Relaxed structures from a DFT study of these cases:
- Nb (Im-3m)
- pseudomorphic Nb on Pt(110)

They can include metastable forms and reference structures, such as a clean host or a free molecule. Learned potentials proposed many of the starting structures, and made any amorphous part.

Whole layers (NbPt11, net moment 1 μB), relaxed in r2SCAN+rVV10 with the first 3 atoms held:
12
Lattice="2.7759 0 0 0 3.9257 0 0 0 35.9" pbc="T T F"
Pt 0 0 2
Pt 1.388 1.963 3.388
Pt 0 0 4.776
Pt 1.388 1.963 6.18
Pt 0 0 7.559
Pt 1.388 1.963 8.955
Pt 0 0 10.35
Pt 1.388 1.963 11.752
Pt 0 0 13.144
Pt 1.388 1.963 14.564
Pt 2.775 0 16.059
Nb 1.387 1.963 17.208

Whole layers (NbPt11, net moment 0.5 μB), relaxed in PBEsol with the first 3 atoms held:
12
Lattice="2.7707 0 0 0 3.9184 0 0 0 35.8332" pbc="T T F"
Pt 0 0 1.996
Pt 1.385 1.959 3.382
Pt 0 0 4.767
Pt 1.385 1.959 6.16
Pt 0 0 7.54
Pt 1.385 1.959 8.929
Pt 0 0 10.32
Pt 1.385 1.959 11.717
Pt 2.77 0 13.105
Pt 1.385 1.959 14.517
Pt 2.77 0 16.009
Nb 1.385 1.959 17.154

Whole layers (NbPt11, net moment 0.5 μB), relaxed in rev-vdW-DF2 with the first 3 atoms held:
12
Lattice="2.7964 0 0 0 3.9547 0 0 0 36.1653" pbc="T T F"
Pt 0 0 2.015
Pt 1.398 1.977 3.413
Pt 0 0 4.811
Pt 1.398 1.977 6.22
Pt 0 0 7.612
Pt 1.398 1.977 9.014
Pt 2.796 0 10.418
Pt 1.397 1.977 11.83
Pt 2.795 0 13.229
Pt 1.397 1.977 14.655
Pt 2.795 0 16.168
Nb 1.396 1.977 17.305

Whole layers (NbPt11, net moment 0.6 μB), relaxed in RPBE with the first 3 atoms held:
12
Lattice="2.8235 0 0 0 3.993 0 0 0 36.5153" pbc="T T F"
Pt 0 0 2.034
Pt 1.412 1.997 3.446
Pt 0 0 4.858
Pt 1.412 1.997 6.281
Pt 2.823 0 7.686
Pt 1.411 1.997 9.103
Pt 2.823 0 10.52
Pt 1.411 1.997 11.947
Pt 2.823 0 13.359
Pt 1.411 1.997 14.809
Pt 2.823 0 16.338
Nb 1.411 1.997 17.463

Whole layers (Nb2Pt11), relaxed in PBEsol with the first 3 atoms held:
13
Lattice="2.7707 0 0 0 3.9184 0 0 0 35.8332" pbc="T T F"
Pt 0 0 1.996
Pt 1.385 1.959 3.382
Pt 0 0 4.767
Pt 1.386 1.959 6.16
Pt 0.002 0 7.539
Pt 1.388 1.959 8.925
Pt 0.004 0 10.32
Pt 1.39 1.959 11.703
Pt 0.005 0 13.118
Pt 1.392 1.959 14.512
Pt 0.007 0 15.997
Nb 1.393 1.959 17.25
Nb 0.008 0 18.875

Whole layers (Nb2Pt11), relaxed in rev-vdW-DF2 with the first 3 atoms held:
13
Lattice="2.7964 0 0 0 3.9547 0 0 0 36.1653" pbc="T T F"
Pt 0 0 2.015
Pt 1.398 1.977 3.413
Pt 0 0 4.811
Pt 1.4 1.977 6.22
Pt 0.003 0 7.611
Pt 1.403 1.977 9.01
Pt 0.006 0 10.418
Pt 1.405 1.977 11.815
Pt 0.008 0 13.245
Pt 1.407 1.977 14.652
Pt 0.009 0 16.157
Nb 1.408 1.977 17.409
Nb 0.009 0 19.044

Whole layers (Nb2Pt11), relaxed in RPBE with the first 3 atoms held:
13
Lattice="2.8235 0 0 0 3.993 0 0 0 36.5153" pbc="T T F"
Pt 0 0 2.034
Pt 1.412 1.997 3.446
Pt 0 0 4.858
Pt 1.412 1.997 6.282
Pt 0.001 0 7.685
Pt 1.414 1.997 9.098
Pt 0.002 0 10.521
Pt 1.414 1.997 11.931
Pt 0.003 0 13.377
Pt 1.417 1.997 14.8
Pt 0.007 0 16.322
Nb 1.419 1.997 17.579
Nb 0.008 0 19.223

Whole layers (Nb2Pt11, net moment 2.1 μB), relaxed in r2SCAN+rVV10 with the first 3 atoms held:
13
Lattice="2.7759 0 0 0 3.9257 0 0 0 35.9" pbc="T T F"
Pt 0 0 2
Pt 1.388 1.963 3.388
Pt 0 0 4.776
Pt 1.388 1.963 6.176
Pt 0 0 7.557
Pt 1.389 1.963 8.947
Pt 0.001 0 10.346
Pt 1.388 1.963 11.733
Pt 0 0 13.153
Pt 1.388 1.963 14.549
Pt 0.001 0 16.042
Nb 1.389 1.963 17.303
Nb 0.001 0 18.962

Whole layers (Nb3Pt11, net moment 2.6 μB), relaxed in r2SCAN+rVV10 with the first 3 atoms held:
14
Lattice="2.7759 0 0 0 3.9257 0 0 0 35.9" pbc="T T F"
Pt 0 0 2
Pt 1.388 1.963 3.388
Pt 0 0 4.776
Pt 1.389 1.963 6.179
Pt 0.002 0 7.558
Pt 1.391 1.963 8.949
Pt 0.004 0 10.349
Pt 1.393 1.963 11.736
Pt 0.006 0 13.156
Pt 1.394 1.963 14.553
Pt 0.008 0 16.064
Nb 1.396 1.963 17.293
Nb 0.01 0 19.015
Nb 1.399 1.963 20.547

Whole layers (Nb3Pt11), relaxed in PBEsol with the first 3 atoms held:
14
Lattice="2.7707 0 0 0 3.9184 0 0 0 35.8332" pbc="T T F"
Pt 0 0 1.996
Pt 1.385 1.959 3.382
Pt 0 0 4.767
Pt 1.386 1.959 6.16
Pt 0 0 7.539
Pt 1.386 1.959 8.925
Pt 0.001 0 10.319
Pt 1.388 1.959 11.703
Pt 0.002 0 13.115
Pt 1.39 1.959 14.514
Pt 0.007 0 16.003
Nb 1.388 1.959 17.245
Nb 0.287 0 18.908
Nb 1.989 1.959 20.362

Whole layers (Nb3Pt11), relaxed in rev-vdW-DF2 with the first 3 atoms held:
14
Lattice="2.7964 0 0 0 3.9547 0 0 0 36.1653" pbc="T T F"
Pt 0 0 2.015
Pt 1.398 1.977 3.413
Pt 0 0 4.811
Pt 1.4 1.977 6.22
Pt 0.003 0 7.61
Pt 1.403 1.977 9.01
Pt 0.007 0 10.417
Pt 1.407 1.977 11.815
Pt 0.011 0 13.242
Pt 1.411 1.977 14.656
Pt 0.015 0 16.162
Nb 1.41 1.977 17.402
Nb 0.306 0 19.072
Nb 2.03 1.977 20.528

Whole layers (Nb3Pt11), relaxed in RPBE with the first 3 atoms held:
14
Lattice="2.8235 0 0 0 3.993 0 0 0 36.5153" pbc="T T F"
Pt 0 0 2.034
Pt 1.412 1.997 3.446
Pt 0 0 4.858
Pt 1.412 1.997 6.281
Pt 0.001 0 7.684
Pt 1.414 1.997 9.098
Pt 0.003 0 10.52
Pt 1.416 1.997 11.931
Pt 0.005 0 13.373
Pt 1.419 1.997 14.802
Pt 0.01 0 16.331
Nb 1.416 1.997 17.569
Nb 0.261 0 19.268
Nb 1.959 1.997 20.734

Whole layers (Nb3Pt11, net moment 2.5 μB), relaxed in r2SCAN+rVV10 with the first 3 atoms held:
14
Lattice="2.7759 0 0 0 3.9257 0 0 0 35.9" pbc="T T F"
Pt 0 0 2
Pt 1.388 1.963 3.388
Pt 0 0 4.776
Pt 1.389 1.963 6.179
Pt 0.001 0 7.557
Pt 1.389 1.963 8.949
Pt 0.001 0 10.348
Pt 1.389 1.963 11.736
Pt 0.003 0 13.155
Pt 1.391 1.963 14.555
Pt 2.775 0 16.056
Nb 1.392 1.963 17.297
Nb 2.56 0 18.995
Nb 0.93 1.963 20.506

Whole layers (Nb3Pt11, net moment 2.9 μB), relaxed in r2SCAN+rVV10 with the first 3 atoms held:
14
Lattice="2.7759 0 0 0 3.9257 0 0 0 35.9" pbc="T T F"
Pt 0 0 2
Pt 1.388 1.963 3.388
Pt 0 0 4.776
Pt 1.388 1.963 6.179
Pt 0 0 7.558
Pt 1.388 1.963 8.948
Pt 0 0 10.348
Pt 1.388 1.963 11.733
Pt 0 3.925 13.15
Pt 1.388 1.962 14.546
Pt 0 3.925 16.067
Nb 1.388 1.962 17.253
Nb 1.388 3.925 18.975
Nb 1.388 1.962 20.63

Whole layers (Nb3Pt11, net moment 2.1 μB), relaxed in r2SCAN+rVV10 with the first 3 atoms held:
14
Lattice="2.7759 0 0 0 3.9257 0 0 0 35.9" pbc="T T F"
Pt 0 0 2
Pt 1.388 1.963 3.388
Pt 0 0 4.776
Pt 1.388 1.963 6.178
Pt 0 0 7.552
Pt 1.388 1.963 8.95
Pt 0 0 10.334
Pt 1.388 1.963 11.728
Pt 0 0 13.118
Pt 1.388 1.963 14.546
Pt 0 0 15.882
Nb 0 1.963 17.459
Nb 1.388 0 18.889
Nb 1.388 1.963 20.619

Whole layers (Nb3Pt11, net moment 1.3 μB), relaxed in r2SCAN+rVV10 with the first 3 atoms held:
14
Lattice="2.7759 0 0 0 3.9257 0 0 0 35.9" pbc="T T F"
Pt 0 0 2
Pt 1.388 1.963 3.388
Pt 0 0 4.776
Pt 1.388 1.963 6.181
Pt 0 0 7.553
Pt 1.388 1.963 8.955
Pt 0 0 10.338
Pt 1.388 1.963 11.736
Pt 0 0 13.129
Pt 1.388 1.963 14.563
Pt 0 0 15.903
Nb 0 1.963 17.463
Nb 0 0 19.26
Nb 1.388 1.963 20.685

Whole layers (Nb3Pt11, net moment 2.5 μB), relaxed in r2SCAN+rVV10 with the first 3 atoms held:
14
Lattice="2.7759 0 0 0 3.9257 0 0 0 35.9" pbc="T T F"
Pt 0 0 2
Pt 1.388 1.963 3.388
Pt 0 0 4.776
Pt 1.388 1.963 6.179
Pt 0 0 7.557
Pt 1.389 1.963 8.948
Pt 0.002 0 10.348
Pt 1.39 1.963 11.735
Pt 0.001 0 13.154
Pt 1.389 1.963 14.554
Pt 0.005 0 16.054
Nb 1.389 1.963 17.296
Nb 0.222 0 18.994
Nb 1.852 1.963 20.504

Whole layers (NbPt11), relaxed in r2SCAN+rVV10 with the first 3 atoms held:
12
Lattice="2.7759 0 0 0 3.9257 0 0 0 35.9" pbc="T T F"
Pt 0 0 2
Pt 1.388 1.963 3.388
Pt 0 0 4.776
Pt 1.389 1.963 6.179
Pt 0.003 0 7.546
Pt 1.393 1.963 8.959
Pt 0.007 0.001 10.331
Pt 1.396 1.964 11.729
Pt 0.01 0.001 13.152
Pt 1.398 1.964 14.531
Nb 0.011 0.001 15.912
Pt 1.399 1.964 17.326

Whole layers (NbPt11), relaxed in PBEsol with the first 3 atoms held:
12
Lattice="2.7707 0 0 0 3.9184 0 0 0 35.8332" pbc="T T F"
Pt 0 0 1.996
Pt 1.385 1.959 3.382
Pt 0 0 4.767
Pt 1.387 1.959 6.163
Pt 0.004 0 7.53
Pt 1.391 1.959 8.937
Pt 0.007 0 10.307
Pt 1.395 1.96 11.703
Pt 0.01 0 13.118
Pt 1.396 1.96 14.493
Nb 0.011 0 15.869
Pt 1.396 1.96 17.259

Whole layers (NbPt11), relaxed in rev-vdW-DF2 with the first 3 atoms held:
12
Lattice="2.7964 0 0 0 3.9547 0 0 0 36.1653" pbc="T T F"
Pt 0 0 2.015
Pt 1.398 1.977 3.413
Pt 0 0 4.811
Pt 1.398 1.977 6.223
Pt 2.796 0 7.601
Pt 1.398 1.977 9.023
Pt 2.796 0 10.405
Pt 1.398 1.978 11.814
Pt 0 0 13.246
Pt 1.398 1.978 14.634
Nb 2.796 0 16.007
Pt 1.398 1.978 17.422

Whole layers (NbPt11), relaxed in RPBE with the first 3 atoms held:
12
Lattice="2.8235 0 0 0 3.993 0 0 0 36.5153" pbc="T T F"
Pt 0 0 2.034
Pt 1.412 1.997 3.446
Pt 0 0 4.858
Pt 1.411 1.997 6.285
Pt 2.823 0 7.674
Pt 1.411 1.997 9.112
Pt 2.823 0 10.507
Pt 1.411 1.997 11.929
Pt 2.823 0 13.38
Pt 1.41 1.997 14.78
Nb 2.822 0 16.155
Pt 1.411 1.997 17.592
